Relaxed crystal structures

Li4MoO5 (P-1), relaxed in r2SCAN:
{"group": "P-1", "cell": {"a": 5.098, "b": 7.663, "c": 5.046, "alpha": 102.08, "beta": 101.39, "gamma": 108.26}, "sites": [["Mo", "2i", 0.2284, 0.218, 0.1041], ["Li", "1c", 0, 0.5, 0], ["Li", "1b", 0, 0, 0.5], ["Li", "2i", 0.5996, 0.0968, 0.7826], ["Li", "2i", 0.3852, 0.3891, 0.69], ["Li", "2i", 0.1903, 0.7038, 0.5779], ["O", "2i", 0.8213, 0.0408, 0.1318], ["O", "2i", 0.5731, 0.3381, 0.05], ["O", "2i", 0.1878, 0.4258, 0.3313], ["O", "2i", 0.3917, 0.1551, 0.4248], ["O", "2i", 0.0118, 0.2479, 0.7766]]}

LiMoO2 (P-1), relaxed in r2SCAN:
{"group": "P-1", "cell": {"a": 5.644, "b": 5.762, "c": 5.51, "alpha": 106.14, "beta": 89.92, "gamma": 60.16}, "sites": [["Mo", "2i", 0.7842, 0.2209, -0.0023], ["Mo", "2i", 0.2547, 0.2053, -0.007], ["Li", "2i", 0.5057, 0.7441, 0.4818], ["Li", "2i", 0.0046, 0.7405, 0.4813], ["O", "2i", 0.8615, 0.0343, 0.2836], ["O", "2i", 0.3685, 0.9995, 0.2646], ["O", "2i", 0.376, 0.4864, 0.2123], ["O", "2i", 0.8732, 0.511, 0.2382]]}

Li3NiMoO5 (P-1), relaxed in r2SCAN:
{"group": "P-1", "cell": {"a": 5.151, "b": 7.679, "c": 5.087, "alpha": 101.89, "beta": 100.91, "gamma": 109.99}, "sites": [["Mo", "2i", 0.1819, 0.1834, 0.0915], ["Li", "1c", 0, 0.5, 0], ["Li", "1b", 0, 0, 0.5], ["Li", "2i", 0.5832, 0.106, 0.7837], ["Ni", "2i", 0.3992, 0.4012, 0.6999], ["Li", "2i", 0.197, 0.6889, 0.5976], ["O", "2i", 0.7961, 0.0504, 0.157], ["O", "2i", 0.5698, 0.3428, 0.0521], ["O", "2i", 0.2034, 0.4377, 0.3371], ["O", "2i", 0.3777, 0.1512, 0.4214], ["O", "2i", 0.0099, 0.2427, 0.7788]]}

Li3ZnMoO5 (P-1), relaxed in r2SCAN:
{"group": "P-1", "cell": {"a": 5.207, "b": 7.763, "c": 5.098, "alpha": 101.01, "beta": 102.21, "gamma": 108.95}, "sites": [["Mo", "2i", 0.1752, 0.1784, 0.0878], ["Li", "1c", 0, 0.5, 0], ["Li", "1b", 0, 0, 0.5], ["Li", "2i", 0.5794, 0.1054, 0.7862], ["Zn", "2i", 0.4107, 0.4109, 0.7032], ["Li", "2i", 0.1959, 0.6934, 0.6024], ["O", "2i", 0.7987, 0.0487, 0.1562], ["O", "2i", 0.5584, 0.3339, 0.0462], ["O", "2i", 0.1925, 0.4301, 0.335], ["O", "2i", 0.377, 0.1495, 0.4186], ["O", "2i", 0.0006, 0.2413, 0.7813]]}

Li7NiMo2O10 (P-1), relaxed in r2SCAN:
{"group": "P-1", "cell": {"a": 5.03, "b": 7.796, "c": 5.085, "alpha": 101.26, "beta": 99.89, "gamma": 110.41}, "sites": [["Mo", "2i", 0.2327, 0.2131, 0.1048], ["Ni", "1c", 0, 0.5, 0], ["Li", "1b", 0, 0, 0.5], ["Li", "2i", 0.5974, 0.0935, 0.773], ["Li", "2i", 0.3906, 0.3874, 0.6803], ["Li", "2i", 0.183, 0.7048, 0.5733], ["O", "2i", 0.8233, 0.0409, 0.1343], ["O", "2i", 0.5892, 0.341, 0.0459], ["O", "2i", 0.1915, 0.426, 0.326], ["O", "2i", 0.3976, 0.1556, 0.4268], ["O", "2i", 0.015, 0.2544, 0.7775]]}

Li7NiMo2O10 (P-1), relaxed in r2SCAN:
{"group": "P-1", "cell": {"a": 10.22, "b": 7.68, "c": 5.066, "alpha": 109.19, "beta": 101.06, "gamma": 70.7}, "sites": [["Mo", "2i", 0.9998, 0.1824, 0.0901], ["Mo", "2i", 0.4942, 0.2231, 0.1164], ["Ni", "2i", 0.9997, 0.4009, 0.7004], ["Li", "1b", 0, 0, 0.5], ["Li", "1f", 0.5, 0, 0.5], ["Li", "2i", 0.4958, 0.39, 0.7003], ["Li", "2i", 0.2433, 0.4962, -0.0078], ["Li", "2i", 0.2524, 0.0982, 0.7975], ["Li", "2i", 0.7328, 0.0986, 0.7738], ["Li", "2i", 0.2506, 0.6977, 0.5885], ["Li", "2i", 0.755, 0.6918, 0.5792], ["O", "2i", 0.8722, 0.05, 0.1563], ["O", "2i", 0.1143, 0.3431, 0.0549], ["O", "2i", 0.883, 0.4357, 0.3362], ["O", "2i", 0.1153, 0.1504, 0.4211], ["O", "2i", 0.8826, 0.2433, 0.7768], ["O", "2i", 0.3912, 0.0427, 0.1341], ["O", "2i", 0.6135, 0.3347, 0.0506], ["O", "2i", 0.3778, 0.4343, 0.3375], ["O", "2i", 0.6128, 0.1568, 0.4272], ["O", "2i", 0.3796, 0.2492, 0.7817]]}

Li3MoO4 (P-1), relaxed in r2SCAN:
{"group": "P-1", "cell": {"a": 5.297, "b": 5.769, "c": 5.078, "alpha": 90.81, "beta": 112.34, "gamma": 88.23}, "sites": [["Mo", "2i", 0.0185, 0.1283, 0.2256], ["Li", "2i", -0.0191, 0.6109, 0.27], ["Li", "2i", 0.5099, 0.3891, 0.2728], ["Li", "2i", 0.5269, 0.867, 0.2393], ["O", "2i", 0.2545, 0.131, 0.0103], ["O", "2i", 0.7962, 0.1158, 0.5115], ["O", "2i", 0.2452, 0.3585, 0.4775], ["O", "2i", 0.7587, 0.3428, 1.0266]]}

Li3FeMoO5 (P-1), relaxed in r2SCAN:
{"group": "P-1", "cell": {"a": 5.191, "b": 7.706, "c": 5.11, "alpha": 102.1, "beta": 100.46, "gamma": 110.38}, "sites": [["Mo", "2i", 0.17, 0.1744, 0.0821], ["Li", "1c", 0, 0.5, 0], ["Li", "1b", 0, 0, 0.5], ["Li", "2i", 0.5855, 0.1033, 0.7805], ["Fe", "2i", 0.4041, 0.4055, 0.6927], ["Li", "2i", 0.1999, 0.6979, 0.5994], ["O", "2i", 0.7904, 0.0503, 0.1583], ["O", "2i", 0.5683, 0.3442, 0.0515], ["O", "2i", 0.1951, 0.4365, 0.3365], ["O", "2i", 0.3786, 0.1581, 0.4318], ["O", "2i", 0.0093, 0.245, 0.7749]]}

Li3FeMoO5 (P-1), relaxed in r2SCAN+U:
{"group": "P-1", "cell": {"a": 5.178, "b": 7.832, "c": 5.126, "alpha": 102.49, "beta": 100.3, "gamma": 108.61}, "sites": [["Mo", "2i", 0.1962, 0.1917, 0.0873], ["Li", "1c", 0, 0.5, 0], ["Li", "1b", 0, 0, 0.5], ["Li", "2i", 0.5916, 0.0968, 0.7766], ["Fe", "2i", 0.3931, 0.3938, 0.6991], ["Li", "2i", 0.2026, 0.706, 0.5954], ["O", "2i", 0.7979, 0.0438, 0.1414], ["O", "2i", 0.5899, 0.3565, 0.049], ["O", "2i", 0.218, 0.442, 0.3473], ["O", "2i", 0.3899, 0.1605, 0.4446], ["O", "2i", 0.018, 0.2547, 0.7643]]}

Li3FeMoO5 (P1), relaxed in r2SCAN:
{"group": "P1", "cell": {"a": 5.24, "b": 7.683, "c": 7.59, "alpha": 94.28, "beta": 70.32, "gamma": 70.72}, "sites": [["Mo", "1a", 0.997, 0.152, 0.203], ["Mo", "1a", 0.4069, 0.8515, 0.9614], ["Mo", "1a", 0.1777, 0.1477, 0.8409], ["Fe", "1a", 0.5225, 0.4959, 0.493], ["Fe", "1a", 0.9228, 0.4942, 0.6944], ["Fe", "1a", 0.2385, 0.8244, 0.3825], ["Li", "1a", 0.8374, 0.8113, 0.1586], ["Li", "1a", 0.7835, 0.1621, 0.6291], ["Li", "1a", 0.6879, 0.5127, 0.0942], ["Li", "1a", 0.6553, 0.8345, 0.5406], ["Li", "1a", 0.5806, 0.1823, 0.029], ["Li", "1a", 0.4001, 0.1576, 0.4248], ["Li", "1a", 0.3161, 0.4957, 0.9027], ["Li", "1a", 0.0948, 0.5093, 0.2874], ["Li", "1a", 0.0091, 0.8269, 0.7644], ["O", "1a", 0.9723, 0.9843, 0.9899], ["O", "1a", 0.4039, 0.0002, 0.1926], ["O", "1a", 0.1614, 0.3245, 0.0584], ["O", "1a", 0.5985, -0.0014, 0.7922], ["O", "1a", 0.9316, 0.3358, 0.4553], ["O", "1a", 0.8282, 0.6751, 0.9217], ["O", "1a", 0.328, 0.3327, 0.668], ["O", "1a", 0.5901, 0.3167, 0.2603], ["O", "1a", 0.4844, 0.6596, 0.7329], ["O", "1a", 0.8539, -0.0034, 0.3818], ["O", "1a", 0.217, -0.0039, 0.6011], ["O", "1a", 0.2734, 0.6838, 0.1263], ["O", "1a", 0.7884, 0.3191, 0.8561], ["O", "1a", 0.6415, 0.6674, 0.3371], ["O", "1a", 0.0938, 0.6511, 0.5238]]}

Li3FeMoO5 (P1), relaxed in r2SCAN:
{"group": "P1", "cell": {"a": 5.202, "b": 7.652, "c": 7.079, "alpha": 89.33, "beta": 89.75, "gamma": 69.33}, "sites": [["Mo", "1a", 0.082, 0.18, 0.156], ["Mo", "1a", 0.2627, 0.8226, 0.1632], ["Mo", "1a", 0.311, 0.0077, 0.8522], ["Fe", "1a", 0.2006, 0.6024, 0.5086], ["Fe", "1a", 0.8188, 0.3912, 0.5023], ["Fe", "1a", 0.5666, 0.5766, 0.8446], ["Li", "1a", 0.4744, 0.4002, 0.1772], ["Li", "1a", 0.5928, 0.8082, 0.5154], ["Li", "1a", 0.7067, 0.1914, 0.8266], ["Li", "1a", 0.8866, 0.6015, 0.1719], ["Li", "1a", -0.0477, -0.0013, 0.5315], ["Li", "1a", 0.1457, 0.4165, 0.8459], ["Li", "1a", 0.4078, 0.1904, 0.5101], ["Li", "1a", 0.6834, 0.0043, 0.192], ["Li", "1a", 0.9146, 0.8023, 0.8308], ["O", "1a", 0.9553, 0.0026, 0.9974], ["O", "1a", 0.3557, -0.0006, 0.3274], ["O", "1a", 0.396, 0.1996, 0.0028], ["O", "1a", 0.601, 0.7963, 0.0022], ["O", "1a", 0.1323, 0.3947, 0.3424], ["O", "1a", 0.5206, 0.6073, 0.3454], ["O", "1a", 0.6253, 0.0011, 0.6854], ["O", "1a", 0.8223, 0.3942, 0.008], ["O", "1a", 0.2356, 0.6121, 0.0097], ["O", "1a", 0.7713, 0.201, 0.3347], ["O", "1a", 0.2719, 0.7979, 0.6883], ["O", "1a", 0.9731, 0.8002, 0.3345], ["O", "1a", 0.0643, 0.1893, 0.6807], ["O", "1a", 0.4786, 0.4135, 0.6649], ["O", "1a", 0.8778, 0.5892, 0.6654]]}
